Relaxed structures from a DFT study of atomic Si adsorbed on Rh(211) precovered with 20.6 Si per nm²

They can include metastable forms and reference structures, such as a clean host or a free molecule. Learned potentials proposed many of the starting structures, and made any amorphous part.

A slab (Rh72Si23), relaxed in rev-vdW-DF2 with the first 36 atoms held:
95
Lattice="10.4379 0 0 -2.0876 10.227 0 0 0 25" pbc="T T F"
Rh 9.394 0.852 6
Rh 7.307 2.557 6
Rh 5.219 4.261 6
Rh 3.131 5.966 6
Rh 1.044 7.67 6
Rh -1.044 9.375 6
Rh 3.479 0 6.778
Rh 1.392 1.704 6.778
Rh -0.696 3.409 6.778
Rh 7.654 5.114 6.778
Rh 5.567 6.818 6.778
Rh 3.479 8.523 6.778
Rh 5.915 0.852 7.556
Rh 3.827 2.557 7.556
Rh 1.74 4.261 7.556
Rh -0.348 5.966 7.556
Rh 8.002 7.67 7.556
Rh 5.915 9.375 7.556
Rh 0 0 8.334
Rh 8.35 1.704 8.334
Rh 6.263 3.409 8.334
Rh 4.175 5.114 8.334
Rh 2.088 6.818 8.334
Rh 0 8.523 8.334
Rh 2.436 0.852 9.112
Rh 0.348 2.557 9.112
Rh 8.698 4.261 9.112
Rh 6.611 5.966 9.112
Rh 4.523 7.67 9.112
Rh 2.436 9.375 9.112
Rh 6.959 0 9.89
Rh 4.871 1.704 9.89
Rh 2.783 3.409 9.89
Rh 0.696 5.114 9.89
Rh -1.392 6.818 9.89
Rh 6.959 8.523 9.89
Rh 9.414 0.829 10.606
Rh 7.307 2.545 10.599
Rh 5.207 4.26 10.6
Rh 3.104 5.981 10.606
Rh 1.014 7.68 10.624
Rh -1.029 9.347 10.624
Rh 1.404 1.707 11.444
Rh 7.632 5.087 11.422
Rh 3.479 8.535 11.444
Rh 3.483 0.005 11.45
Rh -0.684 3.381 11.451
Rh 5.537 6.824 11.452
Rh 5.924 0.879 12.234
Rh 3.852 2.573 12.234
Rh 1.722 4.238 12.238
Rh -0.418 5.871 12.151
Rh 7.924 7.583 12.151
Rh 5.896 9.353 12.239
Rh 8.399 1.731 12.924
Rh 4.191 5.167 12.926
Rh 2.051 6.86 12.944
Rh -2.04 10.201 12.944
Rh 6.331 3.494 12.957
Rh -0.056 8.456 13.178
Rh 2.452 0.944 13.844
Rh 2.519 9.409 13.846
Rh 0.307 2.474 14.018
Rh 4.449 7.615 14.019
Rh 8.746 4.246 14.309
Rh 6.586 6.01 14.299
Si 0.052 6.325 14.319
Si 8.268 8.138 14.319
Rh 7.017 0.072 14.675
Rh 2.839 3.484 14.676
Si 9.362 0.516 14.824
Si 7.28 2.435 14.849
Si 5.103 4.213 14.849
Si 2.805 5.872 14.825
Rh 4.95 1.802 14.944
Si 0.656 9.331 15.205
Rh 0.807 4.825 15.885
Rh 6.647 8.576 15.886
Rh 8.862 6.598 16.06
Si 2.333 1.569 16.225
Si 3.154 9.423 16.226
Si 7.324 4.719 16.281
Si 0.07 2.307 16.389
Si 4.327 7.353 16.39
Si 6.819 0.778 17.074
Si 5.87 2.934 17.05
Si 3.567 3.434 17.072
Si 9.152 0.363 17.345
Si 2.696 5.637 17.346
Si 9.411 4.223 17.445
Si 6.422 6.662 17.45
Si 1.064 9.83 17.492
Si -0.429 8.003 17.643
Si 0.47 5.913 18.152
Si 7.781 8.464 18.154

A slab (Rh72Si23), relaxed in rev-vdW-DF2 with the first 36 atoms held:
95
Lattice="10.4379 0 0 -2.0876 10.227 0 0 0 25" pbc="T T F"
Rh 9.394 0.852 6
Rh 7.307 2.557 6
Rh 5.219 4.261 6
Rh 3.131 5.966 6
Rh 1.044 7.67 6
Rh -1.044 9.375 6
Rh 3.479 0 6.778
Rh 1.392 1.704 6.778
Rh -0.696 3.409 6.778
Rh 7.654 5.114 6.778
Rh 5.567 6.818 6.778
Rh 3.479 8.523 6.778
Rh 5.915 0.852 7.556
Rh 3.827 2.557 7.556
Rh 1.74 4.261 7.556
Rh -0.348 5.966 7.556
Rh 8.002 7.67 7.556
Rh 5.915 9.375 7.556
Rh 0 0 8.334
Rh 8.35 1.704 8.334
Rh 6.263 3.409 8.334
Rh 4.175 5.114 8.334
Rh 2.088 6.818 8.334
Rh 0 8.523 8.334
Rh 2.436 0.852 9.112
Rh 0.348 2.557 9.112
Rh 8.698 4.261 9.112
Rh 6.611 5.966 9.112
Rh 4.523 7.67 9.112
Rh 2.436 9.375 9.112
Rh 6.959 0 9.89
Rh 4.871 1.704 9.89
Rh 2.783 3.409 9.89
Rh 0.696 5.114 9.89
Rh -1.392 6.818 9.89
Rh 6.959 8.523 9.89
Rh 9.416 0.826 10.607
Rh 7.323 2.544 10.595
Rh 5.205 4.254 10.595
Rh 3.109 5.961 10.606
Rh 1.022 7.675 10.626
Rh -1.052 9.35 10.618
Rh 3.481 0.007 11.428
Rh 7.64 5.113 11.425
Rh 5.557 6.825 11.422
Rh 3.484 8.53 11.429
Rh 1.383 1.702 11.451
Rh -0.679 3.414 11.457
Rh 5.929 0.843 12.216
Rh 3.825 2.56 12.221
Rh 1.73 4.266 12.243
Rh -0.362 5.949 12.201
Rh 5.917 9.368 12.212
Rh 7.917 7.654 12.281
Rh 8.416 1.672 12.911
Rh 6.278 3.404 12.893
Rh 4.21 5.15 12.921
Rh 2.09 6.846 12.954
Rh -0.063 8.532 13.037
Rh -2.053 10.187 12.985
Rh 2.431 0.878 13.805
Rh 8.678 4.208 13.905
Rh 4.602 7.651 13.897
Rh 2.436 9.39 13.87
Rh 0.366 2.551 14.042
Si 8.981 6.807 14.195
Rh 6.629 5.861 14.357
Rh 7.206 0.054 14.815
Si 7.286 2.39 14.801
Rh 2.823 3.585 14.757
Si 5.099 4.097 14.825
Rh 0.621 5.395 14.813
Si 9.507 0.653 14.94
Rh 4.991 1.74 14.853
Si 3.025 5.937 14.9
Si 0.956 7.805 14.955
Rh 7.359 8.497 15.271
Si 3.636 8.712 15.744
Si 3.491 0.174 15.821
Si 1.851 1.865 16.012
Si -0.666 3.797 15.981
Si 5.497 7.011 16.064
Si 7.228 4.392 16.29
Rh 8.873 6.073 16.491
Si -1.29 8.456 16.904
Si -0.232 1.725 17.03
Si 5.852 2.499 17.04
Si 0.865 6.188 17.048
Si 3.603 3.378 17.078
Si 6.847 0.21 17.235
Si 3.467 5.921 17.279
Si 1.102 8.614 17.342
Si 7.097 9.741 17.414
Si 7.157 7.25 17.814
Si 3.477 8.408 18.065

A slab (Rh72Si23), relaxed in rev-vdW-DF2 with the first 36 atoms held:
95
Lattice="10.4379 0 0 -2.0876 10.227 0 0 0 25" pbc="T T F"
Rh 9.394 0.852 6
Rh 7.307 2.557 6
Rh 5.219 4.261 6
Rh 3.131 5.966 6
Rh 1.044 7.67 6
Rh -1.044 9.375 6
Rh 3.479 0 6.778
Rh 1.392 1.704 6.778
Rh -0.696 3.409 6.778
Rh 7.654 5.114 6.778
Rh 5.567 6.818 6.778
Rh 3.479 8.523 6.778
Rh 5.915 0.852 7.556
Rh 3.827 2.557 7.556
Rh 1.74 4.261 7.556
Rh -0.348 5.966 7.556
Rh 8.002 7.67 7.556
Rh 5.915 9.375 7.556
Rh 0 0 8.334
Rh 8.35 1.704 8.334
Rh 6.263 3.409 8.334
Rh 4.175 5.114 8.334
Rh 2.088 6.818 8.334
Rh 0 8.523 8.334
Rh 2.436 0.852 9.112
Rh 0.348 2.557 9.112
Rh 8.698 4.261 9.112
Rh 6.611 5.966 9.112
Rh 4.523 7.67 9.112
Rh 2.436 9.375 9.112
Rh 6.959 0 9.89
Rh 4.871 1.704 9.89
Rh 2.783 3.409 9.89
Rh 0.696 5.114 9.89
Rh -1.392 6.818 9.89
Rh 6.959 8.523 9.89
Rh 9.412 0.829 10.603
Rh 7.317 2.534 10.598
Rh 5.207 4.249 10.588
Rh 3.107 5.967 10.593
Rh 1.016 7.688 10.587
Rh -1.06 9.365 10.59
Rh 3.5 0.017 11.432
Rh 7.66 5.088 11.44
Rh 5.538 6.813 11.44
Rh 1.409 1.72 11.457
Rh -0.683 3.409 11.469
Rh 3.484 8.537 11.451
Rh 3.835 2.564 12.217
Rh -0.369 5.959 12.203
Rh 7.922 7.576 12.177
Rh 5.908 9.354 12.219
Rh 5.915 0.83 12.269
Rh 1.702 4.243 12.289
Rh 8.426 1.679 12.912
Rh 6.287 3.435 12.897
Rh 4.18 5.127 12.897
Rh 2.05 6.879 12.876
Rh -0.023 8.578 12.929
Rh 0.054 -0.001 12.962
Rh 2.513 0.938 13.8
Rh 8.69 4.165 13.995
Rh 4.496 7.61 13.989
Rh 2.353 9.351 14.049
Rh 0.317 2.416 14.274
Si 8.443 8.18 14.293
Rh 6.633 5.932 14.393
Rh 0.655 5.33 14.646
Rh 7.098 0.039 14.745
Si 7.265 2.397 14.78
Si 5.13 4.143 14.789
Si 2.947 5.957 14.777
Si 9.395 0.428 14.91
Si 0.658 7.694 14.901
Rh 4.978 1.79 15.014
Rh 2.865 3.601 14.982
Si 3.738 8.713 15.938
Si 2.062 1.61 16.042
Rh 9.007 6.668 15.985
Rh 6.815 8.471 15.961
Si -0.535 4.117 16.218
Si 7.555 4.643 16.212
Si 5.189 6.638 16.185
Si 1.517 10.037 16.157
Si -0.096 1.895 16.763
Si 6.2 2.769 17.073
Si 3.41 5.154 17.059
Si 1.062 5.787 17.093
Si 6.852 0.504 17.176
Si 3.832 2.809 17.211
Si 0.36 8.071 17.316
Si 9.171 0.031 17.581
Si 7.079 6.523 17.769
Si 8.493 8.34 17.885
Si 2.911 9.318 18.063

A slab (Rh72Si23), relaxed in rev-vdW-DF2 with the first 36 atoms held:
95
Lattice="10.4379 0 0 -2.0876 10.227 0 0 0 25" pbc="T T F"
Rh 9.394 0.852 6
Rh 7.307 2.557 6
Rh 5.219 4.261 6
Rh 3.131 5.966 6
Rh 1.044 7.67 6
Rh -1.044 9.375 6
Rh 3.479 0 6.778
Rh 1.392 1.704 6.778
Rh -0.696 3.409 6.778
Rh 7.654 5.114 6.778
Rh 5.567 6.818 6.778
Rh 3.479 8.523 6.778
Rh 5.915 0.852 7.556
Rh 3.827 2.557 7.556
Rh 1.74 4.261 7.556
Rh -0.348 5.966 7.556
Rh 8.002 7.67 7.556
Rh 5.915 9.375 7.556
Rh 0 0 8.334
Rh 8.35 1.704 8.334
Rh 6.263 3.409 8.334
Rh 4.175 5.114 8.334
Rh 2.088 6.818 8.334
Rh 0 8.523 8.334
Rh 2.436 0.852 9.112
Rh 0.348 2.557 9.112
Rh 8.698 4.261 9.112
Rh 6.611 5.966 9.112
Rh 4.523 7.67 9.112
Rh 2.436 9.375 9.112
Rh 6.959 0 9.89
Rh 4.871 1.704 9.89
Rh 2.783 3.409 9.89
Rh 0.696 5.114 9.89
Rh -1.392 6.818 9.89
Rh 6.959 8.523 9.89
Rh 9.417 0.829 10.587
Rh 7.312 2.533 10.593
Rh 5.209 4.247 10.588
Rh 3.106 5.971 10.597
Rh 1.018 7.683 10.603
Rh -1.05 9.357 10.59
Rh 1.405 1.728 11.432
Rh 7.656 5.084 11.44
Rh 5.54 6.818 11.44
Rh 3.491 0.02 11.457
Rh -0.683 3.416 11.451
Rh 3.476 8.535 11.47
Rh 3.832 2.565 12.218
Rh -0.367 5.954 12.219
Rh 7.926 7.573 12.177
Rh 5.911 9.352 12.202
Rh 5.904 0.811 12.29
Rh 1.717 4.257 12.269
Rh 8.417 1.679 12.876
Rh 6.275 3.417 12.897
Rh 4.196 5.142 12.897
Rh 2.046 6.887 12.913
Rh -2.028 10.216 12.928
Rh -0.011 8.575 12.962
Rh 2.505 0.944 13.801
Rh 0.342 2.47 14.049
Rh 8.645 4.222 13.989
Rh 4.43 7.643 13.995
Si 8.413 8.206 14.292
Rh 2.303 9.315 14.275
Rh 6.573 5.981 14.392
Rh 7.177 0.002 14.647
Rh 0.704 5.258 14.746
Si 7.333 2.374 14.776
Si 5.12 4.151 14.789
Si 2.983 5.893 14.78
Si 9.492 0.479 14.898
Si 0.627 7.587 14.91
Rh 5.042 1.823 14.982
Rh 2.846 3.531 15.016
Si -0.561 3.697 15.938
Si 3.253 0.638 16.043
Rh 9.023 6.67 15.96
Rh 6.819 8.457 15.985
Si 1.176 1.786 16.161
Si 7.556 4.707 16.183
Si 5.126 6.626 16.211
Si 4.142 8.822 16.221
Si 1.877 8.808 16.762
Si 7.545 0.495 17.093
Si 6.455 2.667 17.057
Si 3.562 4.923 17.074
Si 4.073 2.611 17.211
Si 1.212 5.109 17.175
Si 9.923 0.259 17.315
Si 0.284 7.287 17.579
Si 7.064 6.536 17.767
Si 8.561 8.284 17.888
Si 0.202 3.018 18.067

A slab (Rh72Si23), relaxed in rev-vdW-DF2 with the first 36 atoms held:
95
Lattice="10.4379 0 0 -2.0876 10.227 0 0 0 25" pbc="T T F"
Rh 9.394 0.852 6
Rh 7.307 2.557 6
Rh 5.219 4.261 6
Rh 3.131 5.966 6
Rh 1.044 7.67 6
Rh -1.044 9.375 6
Rh 3.479 0 6.778
Rh 1.392 1.704 6.778
Rh -0.696 3.409 6.778
Rh 7.654 5.114 6.778
Rh 5.567 6.818 6.778
Rh 3.479 8.523 6.778
Rh 5.915 0.852 7.556
Rh 3.827 2.557 7.556
Rh 1.74 4.261 7.556
Rh -0.348 5.966 7.556
Rh 8.002 7.67 7.556
Rh 5.915 9.375 7.556
Rh 0 0 8.334
Rh 8.35 1.704 8.334
Rh 6.263 3.409 8.334
Rh 4.175 5.114 8.334
Rh 2.088 6.818 8.334
Rh 0 8.523 8.334
Rh 2.436 0.852 9.112
Rh 0.348 2.557 9.112
Rh 8.698 4.261 9.112
Rh 6.611 5.966 9.112
Rh 4.523 7.67 9.112
Rh 2.436 9.375 9.112
Rh 6.959 0 9.89
Rh 4.871 1.704 9.89
Rh 2.783 3.409 9.89
Rh 0.696 5.114 9.89
Rh -1.392 6.818 9.89
Rh 6.959 8.523 9.89
Rh 9.417 0.827 10.608
Rh 7.32 2.541 10.601
Rh 5.205 4.266 10.607
Rh 3.103 5.979 10.614
Rh 1.007 7.678 10.619
Rh -1.035 9.345 10.644
Rh 3.477 0.014 11.436
Rh 1.419 1.695 11.449
Rh -0.674 3.405 11.445
Rh 7.654 5.09 11.412
Rh 5.537 6.802 11.439
Rh 3.455 8.537 11.447
Rh 5.926 0.883 12.222
Rh 3.836 2.557 12.25
Rh 1.731 4.253 12.216
Rh -0.353 5.905 12.249
Rh 5.872 9.38 12.177
Rh 7.963 7.579 12.286
Rh 8.41 1.716 12.923
Rh 6.311 3.467 12.911
Rh 2.038 6.834 12.918
Rh 4.127 5.153 12.968
Rh -2.072 10.163 12.977
Rh -0.032 8.461 13.104
Rh 0.377 2.493 13.838
Rh 2.475 9.44 13.792
Rh 2.469 0.916 13.932
Rh 4.436 7.695 14.06
Si 6.775 8.427 14.103
Rh 8.782 4.263 14.217
Si 9.021 6.769 14.252
Rh 6.569 5.928 14.413
Rh 7.25 0.062 14.842
Si 7.238 2.416 14.788
Si 5.021 4.034 14.757
Si 2.894 6.124 14.919
Si 9.597 0.63 14.967
Rh 4.96 1.739 15.121
Rh 2.673 3.759 15.094
Si 0.64 9.217 15.199
Rh 0.578 5.918 15.303
Si 0.07 3.685 15.776
Si 3.417 9.13 15.913
Si 1.641 1.661 15.987
Si 7.394 4.514 16.201
Si 5.228 6.868 16.165
Rh 6.848 8.775 16.426
Rh 8.508 6.506 16.623
Si 0.086 7.877 17.036
Si 3.723 2.595 17.107
Si 6.221 2.608 17.124
Si 3.726 5.101 17.111
Si 7.763 0.676 17.184
Si 10.224 0.714 17.316
Si 1.64 6.198 17.548
Si -0.389 4.992 17.645
Si 4.824 8.728 17.978
Si 8.642 8.759 18.218
Si 6.887 7.201 18.456

A slab (Rh72Si22), relaxed in rev-vdW-DF2 with the first 36 atoms held:
94
Lattice="10.4379 0 0 -2.0876 10.227 0 0 0 25" pbc="T T F"
Rh 9.394 0.852 6
Rh 7.307 2.557 6
Rh 5.219 4.261 6
Rh 3.131 5.966 6
Rh 1.044 7.67 6
Rh -1.044 9.375 6
Rh 3.479 0 6.778
Rh 1.392 1.704 6.778
Rh -0.696 3.409 6.778
Rh 7.654 5.114 6.778
Rh 5.567 6.818 6.778
Rh 3.479 8.523 6.778
Rh 5.915 0.852 7.556
Rh 3.827 2.557 7.556
Rh 1.74 4.261 7.556
Rh -0.348 5.966 7.556
Rh 8.002 7.67 7.556
Rh 5.915 9.375 7.556
Rh 0 0 8.334
Rh 8.35 1.704 8.334
Rh 6.263 3.409 8.334
Rh 4.175 5.114 8.334
Rh 2.088 6.818 8.334
Rh 0 8.523 8.334
Rh 2.436 0.852 9.112
Rh 0.348 2.557 9.112
Rh 8.698 4.261 9.112
Rh 6.611 5.966 9.112
Rh 4.523 7.67 9.112
Rh 2.436 9.375 9.112
Rh 6.959 0 9.89
Rh 4.871 1.704 9.89
Rh 2.783 3.409 9.89
Rh 0.696 5.114 9.89
Rh -1.392 6.818 9.89
Rh 6.959 8.523 9.89
Rh 9.418 0.825 10.608
Rh 7.321 2.543 10.59
Rh 5.207 4.254 10.598
Rh 3.11 5.966 10.605
Rh 1.021 7.677 10.623
Rh -1.052 9.352 10.623
Rh 3.487 0.003 11.438
Rh 1.388 1.707 11.444
Rh -0.691 3.417 11.442
Rh 7.633 5.114 11.43
Rh 5.557 6.826 11.439
Rh 3.475 8.536 11.436
Rh 5.928 0.838 12.226
Rh 3.822 2.559 12.214
Rh 1.728 4.264 12.235
Rh -0.365 5.938 12.206
Rh 5.921 9.365 12.203
Rh 7.93 7.672 12.27
Rh 8.406 1.681 12.902
Rh 6.271 3.398 12.892
Rh 4.18 5.128 12.923
Rh 2.069 6.851 12.952
Rh -0.056 8.538 13.043
Rh -2.047 10.21 12.991
Rh 2.453 0.884 13.805
Rh 4.499 7.664 13.876
Rh 2.456 9.402 13.94
Rh 0.358 2.591 13.954
Rh 8.636 4.219 13.983
Si 8.997 6.779 14.175
Rh 6.599 5.961 14.319
Rh 5.126 10.217 14.734
Si 7.287 2.353 14.815
Si 5.118 4.105 14.794
Rh 0.644 5.38 14.833
Rh 5.003 1.745 14.905
Rh 2.822 3.57 14.892
Si 3.078 5.96 14.885
Si 9.494 0.719 14.965
Si 0.965 7.781 14.957
Rh 7.533 8.562 15.223
Si 3.464 0.199 15.871
Si 1.612 1.752 15.859
Si 5.603 7.353 15.941
Si -0.668 3.772 15.982
Si 3.576 8.723 16.011
Si 7.16 4.495 16.217
Rh 8.854 6.095 16.5
Si -1.165 8.497 16.892
Si 3.659 2.606 17.024
Si 6.917 0.231 17.131
Si 6.067 2.511 17.082
Si 2.937 4.986 17.056
Si 0.736 6.08 17.149
Si -0.301 1.732 17.163
Si 1.345 8.481 17.265
Si 7.132 9.725 17.405
Si 7.156 7.273 17.788
